Relaxed structures from a DFT study of the reaction Si-N + H2S → Si-SH + H-N of one molecule with one Si-N bond in hydrogenated amorphous silicon carbonitride (SiCN:H) with 39% H (modelled as Si36N22C28H54)

They can include metastable forms, forms that only their symmetry keeps from distorting, and reference structures, such as a clean host or a free molecule. Many lattices were held, and may come from another functional. Learned potentials proposed many of the starting structures, and made any amorphous part.

A cell of the film after the reaction (28 C, 56 H, 22 N, 1 S and 36 Si atoms), relaxed in r2SCAN+rVV10:
143
Lattice="11.2074 -0.1609 0 -0.1613 11.5685 -0.4409 -0.002 -0.445 11.0987" pbc="T T T"
C 5.581 8.373 -0.308
C 1.116 8.017 -0.173
Si 3.776 2.178 -0.059
N 8.177 6.824 0.119
N 3.402 3.86 0.182
H 0.205 8.54 0.153
C 5.677 2.395 0.313
Si 4.718 6.871 0.35
N 6.613 10.966 0.298
Si 7.514 5.267 0.479
N 5.772 5.468 0.633
H 6.301 0.283 0.665
H 1.699 7.729 0.696
H 10.08 10.234 0.718
Si 2.871 11.084 0.813
H 8.711 7.266 0.863
N 9.078 10.356 0.851
Si 4.933 4.012 1.036
Si 5.782 9.65 0.972
H 5.946 1.812 1.203
N 3.206 1.249 1.29
H 0.596 11.196 1.456
N 4.289 10.27 1.621
H 0.492 2.87 1.948
C 3.829 7.203 1.921
H 3.179 8.076 1.857
N 6.939 9.001 2.036
C 1.46 10.766 1.972
C 8.192 4.663 2.113
H 9.287 4.732 2.087
H 3.21 6.326 2.126
H 1.297 9.688 2.092
H 7.903 3.618 2.295
H 6.773 8.074 2.418
Si 8.505 9.588 2.362
H 9.756 0.947 2.561
H 9.24 8.319 2.617
C 4.322 3.66 2.741
H 1.113 6.851 2.747
S 0.656 5.594 2.789
H 4.496 7.356 2.766
H 10.503 9.923 2.827
Si 3.514 1.978 2.897
H 7.825 5.271 2.95
H 3.605 4.456 2.984
N 10.423 0.927 3.334
H 5.77 1.283 3.268
Si 0.399 2.332 3.32
Si 4.51 10.75 3.3
H 5.099 3.681 3.507
C 4.825 0.994 3.748
H 9.956 3.725 3.816
Si 10.168 11.022 3.764
H 5.824 7.408 3.901
N 8.521 10.575 3.916
C 2.02 1.81 4.072
H 3.606 6.191 4.117
Si 1.835 -0.121 4.157
N 3.037 10.559 4.236
N 10.807 3.434 4.31
N 5.841 10.095 4.268
H 0.999 7.799 4.544
H 7.279 1.889 4.621
N 0.315 11.161 4.826
H 5.181 4.808 4.88
Si 5.792 8.472 4.936
Si 0.494 5.353 4.987
Si 7.185 11.04 4.976
H 9.256 5.657 5.099
H 10.466 2.991 5.168
Si 3.143 6.897 5.306
C 1.314 7.086 5.317
H 8.25 8.18 5.278
C 6.948 1.343 5.515
Si 5.073 1.31 5.56
Si 2.268 2.651 5.807
C 10.044 5.499 5.848
C 4.12 8.438 5.783
N 1.608 4.287 5.905
H 7.376 4.54 5.917
C 7.383 7.966 5.917
Si 3.481 10.215 5.869
H 7.299 6.876 6.027
Si 4.954 4.442 6.298
H 0.981 7.514 6.27
C 4.102 2.704 6.38
H 9.586 1.788 6.505
H 9.733 4.653 6.473
H 10.064 6.39 6.483
N 4.752 -0.04 6.687
C 6.798 4.158 6.77
C 3.772 5.859 6.849
H 0.232 2.227 6.912
C 7.361 10.668 6.885
Si 0.817 -0.077 6.968
Si 7.308 2.349 7.05
C 1.201 1.739 7.086
C 2.139 10.479 7.136
H 1.69 9.492 7.285
Si 2.149 5.078 7.372
Si 4.28 7.548 7.394
H 10.243 9.744 7.388
C 9.054 1.857 7.464
Si 7.269 8.884 7.536
H 7.101 4.767 7.631
C 10.414 10.808 7.617
H 1.191 6.134 7.777
Si 5.927 -0.139 7.975
N 5.755 8.172 8.02
Si 8.902 0.116 8.209
Si 4.535 2.32 8.219
H 9.631 2.483 8.154
C 6.237 1.627 8.409
H 10.855 10.8 8.63
N 2.142 3.975 8.729
H 0.766 8.796 8.708
Si 3.032 11.069 8.742
Si 1.673 2.297 8.789
N 3.339 8.178 8.758
N 4.752 3.893 8.902
C 4.85 10.636 8.96
H 6.972 6.251 9.117
H 9.204 8.586 9.209
C 3.221 1.359 9.303
H 5.673 4.128 9.258
H 8.031 4.058 9.296
Si 4.878 8.828 9.342
C 8.128 8.821 9.292
H 3.357 6.653 9.609
Si 1.906 8.656 9.644
H 0.549 2.088 9.75
Si 3.395 4.356 9.858
C 8.445 0.43 10.062
Si 7.059 1.874 10.094
Si 7.268 7.334 10.091
N 2.423 10.23 10.247
H 5.229 -0.297 10.262
C 7.991 3.538 10.262
N 3.518 5.946 10.329
H 0.791 6.647 10.432
H 9.353 0.919 10.463
H 9.05 3.321 10.484
Si 8.081 10.341 10.545

A cell of the film with the gas or its products, at a minimum along the reaction's path (28 C, 56 H, 22 N, 1 S and 36 Si atoms), relaxed in r2SCAN+rVV10:
143
Lattice="11.5693 0.2679 -0.4327 0.2692 11.4984 0.0281 -0.4302 0.0328 11.6362" pbc="T T T"
H 5.461 7.98 0.03
C 7.821 11.109 0.082
Si 8.761 1.023 0.298
H 8.185 3.434 0.287
N 4.905 2.991 0.394
C 5.296 7 0.489
H 0.355 3.476 0.555
H 0.413 5.35 0.555
H 11.278 8.492 0.669
H 3.475 9.749 0.723
C 0.134 2.433 0.766
C 7.947 2.621 0.993
Si 3.363 3.68 0.951
H 4.745 10.812 1.032
H 10.966 2.73 1.133
C 0.606 8.856 1.095
C 4.991 0.255 1.214
Si 1.706 1.512 1.177
Si 3.579 6.829 1.184
Si 0.268 10.692 1.177
H 6.024 6.891 1.3
C 10.104 0.326 1.539
Si 6.203 3.066 1.573
Si 6.928 11.038 1.772
N 1.717 11.421 1.821
H 10.652 1.214 1.883
H 8.521 2.868 1.905
H 6.339 4.497 1.975
C 3.298 5.191 1.985
C 2.848 2.387 2.271
H 11.53 6.765 2.291
H 8.077 5.768 2.358
S 8.561 7.023 2.406
H 3.937 8.932 2.417
Si 4.24 1.2 2.602
H 4.2 5.056 2.606
C 3.308 8.053 2.602
Si 1.479 8.447 2.692
N 6.238 9.773 2.772
N 7.731 0.362 2.941
N 5.64 2.18 2.982
H 6.819 8.96 2.985
Si 9.627 11.266 3.208
C 0.808 6.836 3.33
H 9.589 9.777 3.269
Si 2.043 5.43 3.426
H 9.461 6.707 3.353
Si 2.016 11.291 3.505
N 1.208 9.799 3.766
Si 2.025 2.616 3.903
N 1.065 4.06 3.899
C 3.847 11.482 3.937
Si 6.813 1.4 3.985
N 0.973 1.23 4.134
Si 5.342 10.303 4.207
H 7.113 3.568 4.402
H 0.435 6.945 4.357
Si 3.625 7.574 4.427
N 7.656 2.736 4.637
H 10.718 5.685 4.708
N 3.249 5.833 4.671
H 0.943 9.523 4.7
N 10.455 11.715 4.79
Si 11.308 1.553 4.899
N 10.433 3.058 4.912
H 5.392 4.369 4.936
H 6.094 8.086 4.905
C 5.854 0.319 5.144
C 5.122 8.578 5.065
Si -0.072 4.171 5.249
H 2.568 8.204 5.249
H 9.414 8.677 5.224
C 3.179 2.717 5.43
Si 4.098 0.983 5.453
Si 4.016 4.478 5.491
H 8.473 5.571 5.476
Si 8.886 3.116 5.772
H 8.24 9.763 5.979
C 9.238 9.322 6.092
H 6.723 11.648 6.073
H 4.998 8.668 6.154
H 1.446 10.059 6.202
Si 10.57 10.621 6.233
C 8.571 4.873 6.316
H 0.665 8.475 6.344
N 0.897 4.168 6.684
N 0.676 1.415 6.795
H 1.453 5.017 6.804
C 0.692 9.49 6.765
N 3.724 0.224 6.944
Si 1.86 2.731 6.866
H 7.631 4.905 6.881
H 9.364 5.247 6.974
H 9.231 8.687 6.983
H 4.271 10.74 6.971
N 8.481 2.124 7.191
N 4.067 4.875 7.171
H 7.532 2.488 7.359
H 4.205 5.844 7.44
H 5.451 2.802 7.938
C 10.563 11.496 7.918
H 7.093 11.052 7.958
H 2.806 8.615 8.287
Si 0.272 0.819 8.352
Si 8.751 0.933 8.421
Si 4.296 3.654 8.37
Si 1.588 9.476 8.404
Si 3.235 0.734 8.499
C 2.77 2.575 8.479
H 11.284 5.013 8.737
H 0.79 6.085 8.725
N 7.691 11.346 8.726
C 1.987 11.232 8.896
H 9.194 8.626 9.141
H 10.878 6.693 9.179
H 5.515 1.071 9.321
Si 10.839 10.341 9.438
N 0.139 2.157 9.522
C 0.125 5.704 9.506
H 4.658 4.308 9.645
N 0.552 8.866 9.685
C 4.607 0.669 9.776
H 6.581 9.291 9.848
C 9.328 9.357 9.954
H 5.103 11.112 10.019
Si 1.738 2.675 10.051
H 8.47 2.677 10.083
Si 7.708 10.238 10.098
C 8.94 1.686 10.175
Si 10.743 1.831 10.435
H 3.498 9.422 10.671
Si 1.843 11.243 10.727
H 9.57 8.77 10.845
N 1.966 4.054 11.122
Si 1.019 5.517 11.117
C -0.022 11.283 11.082
H 6.301 0.205 11.217
C 2.253 1.357 11.254
Si 1.289 8.501 11.253
C 2.679 9.706 11.342
Si 4.087 1.378 11.434
H 5.063 6.258 11.374
N 1.946 6.924 11.513

A cell of the film with the gas or its products, at a minimum along the reaction's path (28 C, 56 H, 22 N, 1 S and 36 Si atoms), relaxed in r2SCAN+rVV10:
143
Lattice="11.5693 0.2679 -0.4327 0.2692 11.4984 0.0281 -0.4302 0.0328 11.6362" pbc="T T T"
C 7.854 11.14 0.053
Si 8.811 1.031 0.249
H 8.277 3.446 0.158
C 5.393 6.963 0.182
N 4.912 2.983 0.268
H 0.375 3.441 0.518
H 0.475 5.395 0.556
H 3.585 9.781 0.592
C 0.151 2.4 0.74
H 11.441 8.419 0.738
Si 3.381 3.685 0.842
C 8.006 2.655 0.876
H 6.198 6.883 0.92
Si 3.72 6.829 0.987
H 10.989 2.709 1.112
C 0.743 8.819 1.129
H 4.777 10.86 1.125
C 5.037 0.312 1.211
Si 1.74 1.498 1.16
Si 0.339 10.654 1.175
Si 6.251 3.152 1.395
C 10.151 0.299 1.51
H 6.406 4.601 1.664
Si 6.993 11.145 1.749
H 8.545 2.932 1.8
C 3.387 5.224 1.807
N 1.785 11.4 1.811
H 10.707 1.181 1.859
H 4.096 9.05 2.036
C 2.874 2.434 2.221
H 4.307 5.012 2.372
C 3.589 8.143 2.377
Si 4.315 1.339 2.561
Si 1.748 8.414 2.676
N 6.375 9.904 2.816
N 7.78 0.534 2.891
N 5.706 2.364 2.867
H 0.143 6.571 2.986
H 7.003 9.159 3.122
H 9.458 9.827 3.241
Si 9.622 11.309 3.182
Si 2.166 5.277 3.313
C 1.121 6.826 3.416
Si 2.155 11.284 3.485
N 1.062 4 3.799
S 6.18 6.656 3.774
N 1.568 9.712 3.817
C 3.692 0.118 3.852
Si 6.871 1.634 3.908
Si 2.047 2.576 3.884
N 1.016 1.169 4.101
H 7.491 3.804 4.123
H 4.296 5.553 4.059
Si 4.367 7.88 4.077
Si 5.509 10.604 4.187
N 3.447 5.136 4.444
H 0.944 6.971 4.492
N 7.746 2.928 4.579
H 10.757 5.668 4.592
H 1.2 9.445 4.716
N 10.497 11.673 4.748
Si 11.342 1.515 4.853
N 10.487 3.026 4.855
H 3.344 7.307 4.963
C 5.943 0.602 5.112
H 6.442 6.516 5.087
Si -0.039 4.153 5.158
H 9.449 8.608 5.215
C 5.037 9.181 5.22
H 5.511 3.905 5.332
Si 4.128 0.994 5.474
C 3.1 2.541 5.489
Si 4.071 4.095 5.609
H 8.734 5.623 5.668
Si 8.97 3.134 5.758
H 5.855 8.717 5.782
H 4.232 9.451 5.907
H 8.272 9.756 5.869
H 6.582 0.406 5.98
C 9.252 9.294 6.046
H 1.464 10.066 6.201
Si 10.598 10.58 6.192
H 0.717 8.449 6.29
C 8.785 4.857 6.45
N 0.909 4.138 6.613
C 0.722 9.455 6.734
N 0.661 1.366 6.776
H 1.498 4.961 6.758
Si 1.824 2.68 6.87
N 3.919 0.196 6.977
H 7.852 4.895 7.027
H 9.191 8.701 6.965
N 8.48 2.035 7.075
H 9.608 5.123 7.122
H 4.882 10.964 7.149
H 7.503 2.348 7.182
N 3.929 4.801 7.187
H 4.214 5.771 7.284
H 7.248 10.884 7.888
C 10.575 11.443 7.889
Si 0.271 0.769 8.324
H 5.481 2.979 8.308
H 2.824 8.583 8.27
Si 8.771 0.897 8.364
Si 1.61 9.446 8.377
Si 3.263 0.702 8.476
C 2.757 2.535 8.477
Si 4.196 3.731 8.507
H 0.728 6.024 8.671
N 7.713 11.308 8.689
H 11.223 4.989 8.773
C 1.999 11.21 8.846
H 10.851 6.691 9.162
H 9.224 8.558 9.216
H 5.527 0.998 9.299
Si 10.857 10.308 9.422
N 0.133 2.109 9.491
C 0.084 5.688 9.49
H 4.332 4.537 9.731
N 0.569 8.842 9.661
C 4.617 0.609 9.76
H 6.614 9.28 9.853
Si 1.72 2.636 10.022
H 8.516 2.658 10.021
C 9.355 9.337 9.984
H 5.095 11.05 10.013
C 8.967 1.659 10.111
Si 7.738 10.232 10.093
Si 10.76 1.786 10.412
H 3.522 9.437 10.53
Si 1.863 11.231 10.677
H 9.61 8.806 10.908
N 1.935 4.034 11.055
Si 1.037 5.523 11.069
H 5.102 6.207 11.071
C 0.008 11.24 11.069
H 6.342 0.239 11.178
C 2.263 1.336 11.229
Si 1.348 8.496 11.21
C 2.735 9.707 11.242
H 5.07 7.964 11.318
Si 4.099 1.353 11.389
N 2.011 6.921 11.396

A cell of the film after the reaction (28 C, 56 H, 22 N, 1 S and 36 Si atoms), relaxed in r2SCAN+rVV10:
143
Lattice="11.5693 0.2679 -0.4327 0.2692 11.4984 0.0281 -0.4302 0.0328 11.6362" pbc="T T T"
H 5.491 7.918 -0.13
C 7.888 11.111 0.034
H 8.283 3.436 0.123
Si 8.83 1.021 0.22
N 4.932 3.036 0.265
H 0.371 5.433 0.323
C 5.392 6.963 0.396
H 0.385 3.465 0.475
H 3.611 9.804 0.647
C 0.175 2.42 0.692
H 11.44 8.462 0.688
C 8.02 2.648 0.848
Si 3.396 3.704 0.879
H 4.827 10.872 1.002
Si 1.763 1.514 1.101
H 11.015 2.71 1.066
C 0.747 8.853 1.124
Si 0.362 10.683 1.137
C 5.071 0.321 1.155
Si 3.7 6.828 1.159
H 6.175 6.922 1.16
Si 6.274 3.138 1.394
C 10.174 0.313 1.484
H 6.443 4.578 1.734
Si 7.008 11.116 1.728
H 10.713 1.204 1.836
H 8.574 2.925 1.764
N 1.805 11.428 1.766
C 3.35 5.197 1.958
C 2.888 2.42 2.192
H 4.068 8.994 2.264
H 11.562 6.882 2.4
Si 4.322 1.301 2.52
H 4.215 4.984 2.611
C 3.496 8.102 2.553
Si 1.665 8.44 2.726
N 5.725 2.308 2.83
N 6.347 9.886 2.775
N 7.804 0.5 2.878
H 6.844 9.024 3
Si 9.65 11.288 3.149
H 9.516 9.801 3.183
Si 2.026 5.355 3.343
H 5.902 5.684 3.33
C 0.921 6.854 3.363
Si 2.152 11.297 3.445
N 0.997 3.989 3.744
Si 2.009 2.582 3.813
C 3.951 11.593 3.844
Si 6.879 1.589 3.887
N 1.497 9.763 3.851
N 1.004 1.177 4.051
H 7.439 3.785 4.164
S 6.117 6.691 4.192
Si 5.476 10.536 4.162
Si 4.174 7.733 4.307
H 0.603 9.815 4.333
H 0.645 6.985 4.42
H 5.268 4.039 4.535
N 7.702 2.903 4.6
H 10.676 5.617 4.565
Si 11.47 4.383 4.685
N 3.148 5.522 4.683
N 10.561 11.612 4.719
Si 11.364 1.486 4.835
N 10.459 2.969 4.829
C 5.933 0.557 5.062
H 2.994 7.758 5.222
H 9.304 8.657 5.218
C 5.061 9.124 5.244
Si 4.133 1.03 5.4
C 3.111 2.62 5.378
Si 4.08 4.196 5.368
H 2.657 5.935 5.477
H 5.953 8.722 5.742
Si 8.954 3.087 5.755
H 8.728 5.589 5.765
H 8.225 9.919 5.817
H 6.545 0.368 5.952
H 1.339 9.349 5.955
C 9.151 9.373 6.034
H 4.359 9.457 6.014
Si 10.61 10.532 6.19
C 8.807 4.787 6.504
N 0.87 4.126 6.558
N 0.721 1.368 6.732
Si 1.858 2.72 6.805
H 0.339 8.172 6.768
C 0.636 9.235 6.784
N 3.948 0.296 6.934
H 1.185 5.008 6.946
N 8.475 1.952 7.037
N 4.424 4.675 6.977
H 9.004 8.798 6.955
H 7.484 2.218 7.119
H 7.891 4.806 7.108
H 4.982 5.525 7.052
H 4.907 11.058 7.093
H 9.65 5.01 7.168
H 7.321 10.805 7.873
C 10.629 11.435 7.867
H 2.889 8.606 8.246
Si 0.321 0.778 8.288
Si 8.802 0.855 8.347
Si 1.659 9.448 8.342
Si 3.299 0.768 8.438
C 2.796 2.626 8.416
Si 4.262 3.809 8.464
H 1.237 6.147 8.649
N 7.755 11.256 8.677
H 5.529 3.081 8.761
H 11.196 6.775 8.832
C 2.054 11.227 8.811
H 0.067 4.818 8.907
H 9.293 8.559 9.166
H 5.586 1 9.268
C 0.434 5.773 9.298
N 0.176 2.133 9.45
Si 10.922 10.305 9.408
H 4.099 4.844 9.51
C 4.655 0.657 9.721
N 0.657 8.862 9.681
H 6.676 9.223 9.86
H 8.523 2.637 9.977
Si 1.762 2.68 9.993
C 9.422 9.316 9.956
H 5.082 11.09 9.983
C 8.994 1.648 10.079
Si 7.791 10.188 10.086
Si 10.791 1.803 10.366
H 3.584 9.43 10.593
Si 1.916 11.238 10.649
H 9.686 8.758 10.861
Si 1.103 5.562 11.014
C 0.052 11.264 11.034
N 1.97 4.058 11.08
C 2.306 1.361 11.178
Si 1.403 8.514 11.25
H 6.637 11.685 11.174
H 5.131 6.19 11.309
C 2.785 9.726 11.283
Si 4.142 1.402 11.353
N 2.043 6.928 11.509

A cell of the film after the gas was taken out (28 C, 54 H, 22 N and 36 Si atoms), relaxed in r2SCAN+rVV10:
140
Lattice="11.5693 0.2679 -0.4327 0.2692 11.4984 0.0281 -0.4302 0.0328 11.6362" pbc="T T T"
H 5.468 7.99 0.054
C 7.82 11.104 0.082
Si 8.758 1.019 0.295
H 8.174 3.424 0.272
N 4.902 2.991 0.394
H 0.353 3.474 0.549
H 0.41 5.362 0.547
C 5.305 7.002 0.495
H 11.281 8.491 0.657
H 3.476 9.751 0.724
C 0.131 2.432 0.763
C 7.944 2.615 0.985
Si 3.361 3.68 0.951
H 4.744 10.811 1.031
H 10.962 2.731 1.13
C 0.609 8.854 1.092
C 4.989 0.254 1.214
Si 1.704 1.512 1.175
Si 3.584 6.829 1.189
Si 0.268 10.691 1.175
H 6.05 6.867 1.288
C 10.102 0.323 1.536
Si 6.204 3.071 1.571
Si 6.928 11.042 1.771
N 1.716 11.422 1.818
H 10.648 1.213 1.88
H 8.522 2.874 1.89
H 6.349 4.497 1.974
C 3.295 5.191 1.986
C 2.846 2.387 2.27
H 11.488 6.774 2.349
H 3.922 8.937 2.424
Si 4.24 1.202 2.6
H 4.193 5.051 2.611
C 3.302 8.051 2.606
Si 1.472 8.444 2.693
N 6.239 9.769 2.772
N 7.729 0.362 2.94
N 5.641 2.181 2.98
H 6.867 9.008 3.036
Si 9.625 11.264 3.206
C 0.796 6.839 3.346
H 9.58 9.775 3.263
Si 2.033 5.43 3.425
Si 2.014 11.291 3.502
N 1.204 9.8 3.763
Si 2.022 2.616 3.902
N 1.062 4.059 3.898
C 3.845 11.483 3.935
Si 6.809 1.402 3.986
N 0.971 1.228 4.132
Si 5.336 10.309 4.209
H 7.186 3.578 4.32
H 0.464 6.959 4.387
Si 3.617 7.575 4.43
N 7.654 2.731 4.644
H 10.707 5.682 4.692
N 3.242 5.835 4.67
H 0.929 9.529 4.695
N 10.457 11.71 4.788
Si 11.307 1.551 4.897
N 10.43 3.053 4.912
H 5.387 4.367 4.936
H 6.086 8.094 4.939
C 5.852 0.32 5.144
C 5.111 8.586 5.073
Si -0.083 4.174 5.245
H 9.433 8.665 5.229
H 2.562 8.206 5.252
C 3.175 2.718 5.429
Si 4.095 0.987 5.453
Si 4.012 4.48 5.489
H 8.515 5.567 5.504
Si 8.887 3.107 5.776
H 8.247 9.757 5.965
C 9.244 9.317 6.089
H 6.72 11.649 6.075
H 4.97 8.687 6.16
H 1.45 10.057 6.199
Si 10.574 10.618 6.231
C 8.585 4.86 6.338
H 0.669 8.474 6.344
N 0.893 4.169 6.679
N 0.676 1.413 6.793
H 1.446 5.019 6.802
C 0.696 9.489 6.764
N 3.727 0.228 6.945
Si 1.855 2.734 6.865
H 7.636 4.896 6.886
H 9.375 5.21 7.012
H 9.23 8.687 6.985
H 4.28 10.747 6.975
N 8.47 2.103 7.182
N 4.061 4.88 7.169
H 7.514 2.455 7.338
H 4.188 5.851 7.437
C 10.565 11.492 7.916
H 5.451 2.818 7.956
H 7.088 11.045 7.96
H 2.813 8.62 8.286
Si 0.272 0.819 8.35
Si 8.749 0.923 8.419
Si 4.287 3.665 8.375
Si 1.592 9.478 8.402
Si 3.235 0.739 8.499
C 2.767 2.579 8.478
H 11.298 5.016 8.73
H 0.805 6.087 8.72
N 7.69 11.335 8.725
C 1.988 11.234 8.896
H 9.197 8.625 9.135
H 10.889 6.697 9.166
H 5.516 1.076 9.322
Si 10.842 10.339 9.436
N 0.135 2.157 9.52
C 0.136 5.708 9.499
H 4.633 4.33 9.649
N 0.557 8.865 9.684
C 4.607 0.673 9.776
H 6.584 9.282 9.85
C 9.331 9.353 9.95
H 5.102 11.114 10.016
Si 1.734 2.676 10.05
H 8.464 2.669 10.077
Si 7.709 10.231 10.097
C 8.938 1.679 10.171
Si 10.741 1.829 10.432
H 3.503 9.426 10.673
Si 1.843 11.244 10.727
H 9.581 8.763 10.837
N 1.963 4.054 11.123
Si 1.024 5.521 11.114
C -0.022 11.281 11.079
H 6.298 0.194 11.214
C 2.251 1.358 11.253
Si 1.296 8.5 11.252
C 2.682 9.709 11.342
Si 4.086 1.379 11.434
H 5.053 6.277 11.36
N 1.956 6.924 11.512

A cell of the film with the gas or its products, at a minimum along the reaction's path (28 C, 56 H, 22 N, 1 S and 36 Si atoms), relaxed in r2SCAN+rVV10:
143
Lattice="11.2074 -0.1609 0 -0.1613 11.5685 -0.4409 -0.002 -0.445 11.0987" pbc="T T T"
C 5.465 8.37 -0.25
C 0.991 7.992 -0.163
Si 3.664 2.154 -0.03
H 0.031 8.481 0.063
N 3.256 3.84 0.216
N 8.035 6.846 0.22
N 6.466 10.983 0.233
C 5.558 2.404 0.339
Si 4.58 6.872 0.407
Si 7.368 5.272 0.566
N 5.626 5.474 0.704
H 9.999 10.709 0.705
H 6.209 0.328 0.755
H 1.517 7.781 0.763
N 8.996 10.601 0.818
Si 2.809 11.033 0.839
H 8.434 7.333 1.02
Si 5.738 9.67 1.005
Si 4.796 4.004 1.067
H 5.824 1.833 1.238
N 3.152 1.195 1.319
H 0.589 11.275 1.423
N 4.236 10.241 1.67
H 0.402 2.133 1.836
H 2.993 8.112 1.811
C 3.636 7.246 1.947
N 7.008 9.128 2.03
C 1.371 10.741 1.97
H 1.071 9.688 2.052
H 9.119 4.63 2.232
C 8.023 4.678 2.212
H 3.017 6.375 2.186
H 7.646 3.667 2.424
H 0.774 4.66 2.437
Si 8.518 9.896 2.363
H 6.841 8.289 2.582
H 10.393 10.889 2.622
H 9.444 8.768 2.672
C 4.218 3.623 2.77
H 4.28 7.46 2.798
Si 3.46 1.918 2.929
H 3.494 4.399 3.045
H 7.691 5.328 3.031
H 5.736 1.237 3.318
Si 0.474 2.489 3.279
N 0.548 4.211 3.319
Si 4.437 10.73 3.339
H 5.015 3.654 3.515
H 1.282 7.227 3.715
C 4.779 0.966 3.786
H 9.404 2.088 3.828
H 5.782 7.46 3.861
N 8.445 10.861 3.918
C 1.981 1.727 4.086
N 10.288 1.677 4.132
H 3.897 6.115 4.142
Si 1.733 -0.176 4.164
Si 10.2 -0.05 4.335
N 5.791 10.092 4.3
N 2.952 10.518 4.251
H 7.16 1.924 4.685
C 1.342 6.802 4.728
Si 0.568 5.084 4.812
N 0.205 11.147 4.828
H 9.437 4.204 4.947
H 5.177 4.681 4.903
Si 5.721 8.472 4.955
Si 7.096 11.095 5.023
H 9.529 5.964 5.124
Si 3.158 6.789 5.206
H 8.173 8.223 5.32
C 10.01 5.018 5.401
H 0.759 7.474 5.373
Si 4.986 1.29 5.603
C 6.842 1.378 5.583
Si 2.208 2.539 5.825
C 4.016 8.387 5.77
N 1.552 4.156 5.906
C 7.305 7.971 5.948
Si 3.383 10.182 5.884
H 7.248 6.877 6.036
H 7.325 4.607 6.089
Si 4.884 4.386 6.322
C 4.019 2.662 6.426
H 9.939 4.897 6.483
H 9.5 1.94 6.556
N 4.66 -0.076 6.71
C 3.69 5.807 6.813
H 0.163 2.183 6.857
C 6.7 4.171 6.881
C 7.272 10.675 6.916
Si 0.718 -0.111 6.98
C 1.114 1.692 7.11
Si 7.216 2.364 7.119
C 2.037 10.436 7.149
Si 2.066 5.028 7.328
H 1.591 9.449 7.306
Si 4.173 7.509 7.392
H 10.123 9.738 7.447
C 8.966 1.896 7.513
H 1.148 6.17 7.531
Si 7.163 8.886 7.573
C 10.314 10.804 7.644
H 6.909 4.737 7.795
Si 5.83 -0.15 8.007
N 5.645 8.144 8.037
H 8.789 5.82 8.145
Si 8.818 0.148 8.222
H 9.504 2.513 8.243
Si 4.428 2.299 8.261
C 6.127 1.619 8.454
N 2.016 3.989 8.737
S 10.01 5.894 8.698
H 0.669 8.794 8.73
H 10.763 10.819 8.654
Si 1.553 2.294 8.799
N 3.234 8.128 8.767
Si 2.927 11.047 8.757
N 4.627 3.875 8.949
C 4.739 10.611 8.968
H 6.883 6.261 9.191
H 9.07 8.607 9.249
C 3.102 1.343 9.331
H 5.543 4.109 9.318
C 7.998 8.847 9.344
H 7.912 4.075 9.376
Si 4.763 8.803 9.36
H 3.246 6.634 9.644
Si 1.803 8.629 9.659
H 0.433 2.101 9.766
Si 3.264 4.344 9.887
H 9.466 6.034 9.941
C 8.341 0.478 10.058
Si 6.946 1.885 10.131
Si 7.14 7.36 10.158
H 5.122 -0.346 10.285
C 7.856 3.558 10.341
N 2.35 10.188 10.271
N 3.399 5.931 10.372
H 9.246 0.945 10.488
H 0.769 6.582 10.466
Si 7.96 10.415 10.527
H 8.915 3.337 10.557
